Relaxed structures: P63/mmc NiSb(10-10) on P63/mmc BN(0001)

3 cells of NiSb(10-10) on 11 of BN(0001), with [1-213] along [5-4-10]; the film is strained by +3.3% and −3.6% in the plane and +0.5% along its normal. The learned potential PET-MAD placed the film on the substrate, for up to three pairs of terminations. DFT then relaxed up to 6 Å on each side of the interface, with the rest of the substrate held and the rest of the film rigid, and the same atoms of each slab alone.

The interface (66 B, 66 N, 24 Ni and 24 Sb atoms), relaxed in r2SCAN+rVV10:
180
Lattice="-1.2511 6.5011 0 -8.758 -2.1671 0 0 0 46.08" pbc="T T F"
N -7.49 -1.444 6.895
B -8.741 -0.722 6.896
B -6.239 -0.722 6.896
B -3.737 -0.722 6.896
N -8.742 0.723 6.895
N -6.239 0.723 6.895
N -3.737 0.723 6.895
N -1.235 0.723 6.895
B -7.49 1.445 6.896
B -4.988 1.445 6.896
B -2.486 1.445 6.896
N -7.49 2.89 6.895
N -4.988 2.89 6.895
N -2.486 2.89 6.895
B -8.741 3.612 6.896
B -6.239 3.612 6.896
B -3.737 3.612 6.896
B -1.234 3.612 6.896
N -6.239 5.057 6.895
N -3.737 5.057 6.895
N -1.235 5.057 6.895
B -2.486 5.779 6.896
B -7.516 -1.454 10.219
N -8.768 -0.731 10.219
N -6.265 -0.731 10.219
N -3.763 -0.732 10.219
B -8.768 0.713 10.219
B -6.265 0.713 10.219
B -3.763 0.713 10.219
B -1.261 0.713 10.219
N -7.517 1.436 10.219
N -5.014 1.436 10.219
N -2.512 1.436 10.219
B -7.516 2.88 10.219
B -5.014 2.88 10.219
B -2.512 2.88 10.219
N -8.768 3.603 10.219
N -6.266 3.603 10.219
N -3.763 3.603 10.219
N -1.261 3.603 10.219
B -6.265 5.047 10.219
B -3.763 5.047 10.219
B -1.261 5.047 10.219
N -2.512 5.77 10.219
N -7.507 -1.445 13.587
B -8.758 -0.722 13.587
B -6.256 -0.722 13.587
B -3.753 -0.722 13.587
N -8.758 0.722 13.587
N -6.256 0.722 13.587
N -3.753 0.722 13.587
N -1.251 0.722 13.587
B -7.507 1.445 13.587
B -5.005 1.445 13.587
B -2.502 1.445 13.587
N -7.507 2.889 13.587
N -5.005 2.889 13.587
N -2.502 2.889 13.587
B -8.758 3.612 13.587
B -6.256 3.612 13.587
B -3.753 3.612 13.587
B -1.251 3.612 13.587
N -6.256 5.056 13.587
N -3.753 5.056 13.587
N -1.251 5.056 13.587
B -2.502 5.779 13.587
B -7.507 -1.445 16.823
N -8.758 -0.722 16.823
N -6.256 -0.722 16.823
N -3.753 -0.722 16.823
B -8.758 0.722 16.823
B -6.256 0.722 16.823
B -3.753 0.722 16.823
B -1.251 0.722 16.823
N -7.507 1.445 16.823
N -5.005 1.445 16.823
N -2.502 1.445 16.823
B -7.507 2.889 16.823
B -5.005 2.889 16.823
B -2.502 2.889 16.823
N -8.758 3.612 16.823
N -6.256 3.612 16.823
N -3.753 3.612 16.823
N -1.251 3.612 16.823
B -6.256 5.056 16.823
B -3.753 5.056 16.823
B -1.251 5.056 16.823
N -2.502 5.779 16.823
N -7.495 -1.444 20.163
B -8.747 -0.722 20.163
B -6.245 -0.722 20.163
B -3.742 -0.722 20.164
N -8.747 0.723 20.163
N -6.245 0.723 20.164
N -3.742 0.723 20.164
N -1.24 0.723 20.164
B -7.496 1.445 20.163
B -4.993 1.445 20.164
B -2.491 1.445 20.163
N -7.495 2.89 20.163
N -4.993 2.89 20.164
N -2.491 2.89 20.163
B -8.747 3.612 20.163
B -6.245 3.612 20.163
B -3.742 3.613 20.163
B -1.24 3.612 20.163
N -6.245 5.057 20.164
N -3.742 5.057 20.164
N -1.24 5.057 20.163
B -2.491 5.779 20.163
N -1.239 3.606 23.449
B -7.496 -1.45 23.484
N -8.747 -0.728 23.496
N -6.244 -0.728 23.495
N -3.742 -0.729 23.478
B -8.746 0.716 23.479
B -6.245 0.717 23.492
B -3.742 0.716 23.483
B -1.24 0.716 23.498
N -7.495 1.439 23.489
N -4.993 1.439 23.479
N -2.491 1.439 23.489
B -7.495 2.883 23.474
B -4.993 2.884 23.487
B -2.491 2.883 23.475
N -8.747 3.606 23.452
N -6.244 3.606 23.486
N -3.742 3.605 23.484
B -3.742 5.05 23.488
B -6.244 5.05 23.486
B -1.24 5.051 23.463
N -2.491 5.772 23.494
Sb -4.343 0.332 26.865
Sb -1.843 3.218 26.865
Sb -8.09 3.938 26.865
Ni -6.488 -0.226 28.043
Ni -2.196 0.881 28.043
Ni -8.451 1.603 28.042
Ni -3.986 2.664 28.05
Ni -5.946 4.496 28.047
Ni -1.482 5.554 28.041
Sb -8.721 -0.756 28.99
Sb -6.22 2.135 28.99
Sb -3.714 5.024 28.991
Sb -5.593 -1.115 30.226
Sb -3.089 1.773 30.227
Sb -9.346 2.496 30.225
Ni -7.787 -1.651 31.325
Ni -3.398 -0.582 31.324
Ni -5.284 1.24 31.325
Ni -0.895 2.308 31.325
Ni -7.151 3.03 31.325
Ni -2.781 4.129 31.326
Sb -1.213 -0.032 32.464
Sb -7.469 0.69 32.464
Sb -4.966 3.58 32.464
Sb -4.341 0.327 33.558
Sb -1.839 3.217 33.558
Sb -8.094 3.939 33.558
Ni -6.524 -0.221 34.705
Ni -2.159 0.876 34.704
Ni -8.414 1.599 34.704
Ni -4.021 2.669 34.705
Ni -5.912 4.488 34.704
Ni -1.519 5.558 34.705
Sb -8.718 -0.755 35.8
Sb -6.216 2.135 35.8
Sb -3.714 5.024 35.8
Sb -5.594 -1.117 37.035
Sb -3.091 1.773 37.035
Sb -9.347 2.495 37.035
Ni -7.83 -1.653 37.984
Ni -3.356 -0.584 37.982
Ni -5.328 1.237 37.984
Ni -0.853 2.306 37.982
Ni -7.109 3.028 37.982
Ni -2.826 4.126 37.984
Sb -1.212 -0.036 39.198
Sb -7.468 0.686 39.198
Sb -4.966 3.576 39.198

The strained slab of P63/mmc NiSb(10-10) alone (24 Ni and 24 Sb atoms), relaxed in r2SCAN+rVV10:
48
Lattice="-1.2511 6.5011 0 -8.758 -2.1671 0 0 0 25.6" pbc="T T F"
Sb -4.337 0.319 6.616
Sb -1.839 3.22 6.615
Sb -8.094 3.94 6.615
Ni -6.482 -0.221 7.828
Ni -2.197 0.875 7.827
Ni -8.455 1.596 7.828
Ni -3.979 2.665 7.827
Ni -5.952 4.485 7.828
Ni -1.478 5.556 7.827
Sb -8.72 -0.757 8.777
Sb -6.217 2.134 8.779
Sb -3.715 5.022 8.774
Sb -5.59 -1.116 10.011
Sb -3.088 1.773 10.011
Sb -9.345 2.497 10.011
Ni -7.787 -1.651 11.11
Ni -3.393 -0.582 11.107
Ni -5.284 1.238 11.11
Ni -0.892 2.308 11.108
Ni -7.148 3.031 11.109
Ni -2.781 4.127 11.11
Sb -1.213 -0.032 12.251
Sb -7.468 0.69 12.251
Sb -4.966 3.58 12.251
Sb -4.34 0.328 13.344
Sb -1.838 3.217 13.344
Sb -8.094 3.939 13.344
Ni -6.523 -0.22 14.492
Ni -2.158 0.877 14.491
Ni -8.414 1.599 14.491
Ni -4.021 2.669 14.492
Ni -5.912 4.488 14.491
Ni -1.519 5.558 14.492
Sb -8.718 -0.754 15.586
Sb -6.216 2.135 15.586
Sb -3.713 5.024 15.586
Sb -5.593 -1.116 16.821
Sb -3.091 1.773 16.821
Sb -9.347 2.495 16.821
Ni -7.83 -1.653 17.77
Ni -3.355 -0.583 17.769
Ni -5.328 1.237 17.77
Ni -0.853 2.306 17.769
Ni -7.109 3.028 17.769
Ni -2.825 4.126 17.77
Sb -1.212 -0.036 18.985
Sb -7.468 0.687 18.985
Sb -4.965 3.576 18.985
